Relaxed structures: Fm-3m BaSe(100) on F-43m CdTe(100)

2 cells of BaSe(100) on 2 of CdTe(100), with [010] along [001]; the film is strained by −1.2% and −1.2% in the plane and +0.7% along its normal. The learned potential PET-MAD placed the film on the substrate, for up to three pairs of terminations. DFT then relaxed up to 6 Å on each side of the interface, with the rest of the substrate held and the rest of the film rigid, and the same atoms of each slab alone.

The interface (12 Ba, 14 Cd, 12 Se and 14 Te atoms), relaxed in r2SCAN+rVV10:
52
Lattice="4.6152 4.6152 0 -4.6152 4.6152 0 0 0 53.76" pbc="T T F"
Te -0.323 2.311 7.096
Cd 2.305 2.304 7.06
Te 0.319 6.923 7.092
Cd 0 0.001 8.772
Cd 0 4.618 8.776
Te -2.309 4.63 10.422
Te 2.308 4.602 10.422
Cd -2.308 2.308 12.047
Cd 2.308 2.308 12.047
Te 0 2.308 13.679
Te 0 6.923 13.679
Cd 0 0 15.311
Cd 0 4.615 15.311
Te -2.308 4.615 16.942
Te 2.308 4.615 16.942
Cd -2.308 2.308 18.574
Cd 2.308 2.308 18.574
Te 0 2.308 20.206
Te 0 6.923 20.206
Cd 0 0 21.838
Cd 0 4.615 21.838
Te 2.298 4.608 23.434
Te -2.3 4.607 23.475
Cd 2.232 2.335 25.082
Cd 2.232 6.879 25.085
Te -0.042 2.031 26.731
Te -0.044 7.184 26.73
Cd -0.475 4.607 27.519
Se -1.269 4.605 30.111
Ba 0.996 2.241 30.158
Ba 0.998 6.967 30.155
Se 3.221 4.604 30.293
Se 0.992 2.272 33.46
Ba -1.294 4.6 33.497
Ba 3.284 4.601 33.485
Se 0.992 6.931 33.46
Ba 0.992 2.29 36.793
Se -1.315 4.598 36.793
Se 3.3 4.598 36.793
Ba 0.992 6.906 36.793
Se 0.992 2.29 40.12
Ba -1.315 4.598 40.12
Ba 3.3 4.598 40.12
Se 0.992 6.906 40.12
Se -1.313 4.605 43.446
Se 3.302 4.605 43.446
Ba 0.995 2.296 43.451
Ba 0.995 6.911 43.451
Se 0.995 2.296 46.718
Ba -1.313 4.602 46.698
Ba 3.303 4.602 46.698
Se 0.995 6.911 46.718

The strained slab of Fm-3m BaSe(100) alone (12 Ba and 12 Se atoms), relaxed in r2SCAN+rVV10:
24
Lattice="4.6152 4.6152 0 -4.6152 4.6152 0 0 0 30.24" pbc="T T F"
Ba 0.997 2.287 6.878
Se -1.312 4.596 6.859
Se 3.306 4.596 6.856
Ba 0.998 6.903 6.877
Se 0.995 2.29 10.133
Ba -1.312 4.595 10.128
Ba 3.302 4.595 10.126
Se 0.995 6.904 10.132
Ba 0.994 2.283 13.459
Se -1.314 4.591 13.459
Se 3.302 4.591 13.459
Ba 0.994 6.898 13.459
Se 0.994 2.283 16.786
Ba -1.314 4.591 16.786
Ba 3.302 4.591 16.786
Se 0.994 6.898 16.786
Ba 0.997 2.288 20.116
Se -1.311 4.598 20.112
Se 3.304 4.598 20.112
Ba 0.997 6.904 20.116
Se 0.997 2.289 23.384
Ba -1.311 4.595 23.364
Ba 3.304 4.595 23.364
Se 0.997 6.904 23.384

The interface (12 Ba, 14 Cd, 12 Se and 14 Te atoms), relaxed in r2SCAN+rVV10:
52
Lattice="4.6152 4.6152 0 -4.6152 4.6152 0 0 0 56" pbc="T T F"
Te -0.024 2.299 6.541
Cd 0.002 0.595 8.611
Cd 0.013 4.02 8.601
Te -2.304 4.622 10.125
Te 2.309 4.622 10.137
Cd -2.283 6.926 11.781
Cd 2.286 6.935 11.782
Te 0 2.308 13.403
Te 0 6.923 13.403
Cd 0 0 15.035
Cd 0 4.615 15.035
Te -2.308 4.615 16.666
Te 2.308 4.615 16.666
Cd -2.308 2.308 18.298
Cd 2.308 2.308 18.298
Te 0 2.308 19.93
Te 0 6.923 19.93
Cd 0 0 21.561
Cd 0 4.615 21.561
Te -2.308 4.615 23.193
Te 2.308 4.615 23.193
Cd 2.307 2.324 24.814
Cd 2.305 6.906 24.814
Te -0.001 2.301 26.457
Te -0.001 6.921 26.459
Cd -4.053 4.611 28.004
Cd -0.557 4.609 27.996
Te -2.3 4.616 30.051
Ba -2.308 2.309 32.924
Ba 2.307 2.311 32.922
Se 0.025 4.617 32.938
Se 4.589 4.617 32.936
Ba -0.003 0.002 36.206
Se -2.308 2.316 36.203
Ba 0.002 4.618 36.207
Se -2.308 6.92 36.202
Se -0.001 0.003 39.525
Ba -2.309 2.31 39.525
Ba 2.306 2.31 39.525
Se -0.001 4.618 39.525
Ba -0.001 0.003 42.852
Se -2.309 2.31 42.852
Se 2.306 2.31 42.852
Ba -0.001 4.618 42.852
Se 0.002 0.01 46.178
Ba -2.306 2.316 46.182
Ba 2.309 2.316 46.182
Se 0.002 4.625 46.178
Ba 0.001 0.007 49.43
Se -2.306 2.316 49.45
Se 2.309 2.316 49.45
Ba 0.001 4.622 49.43
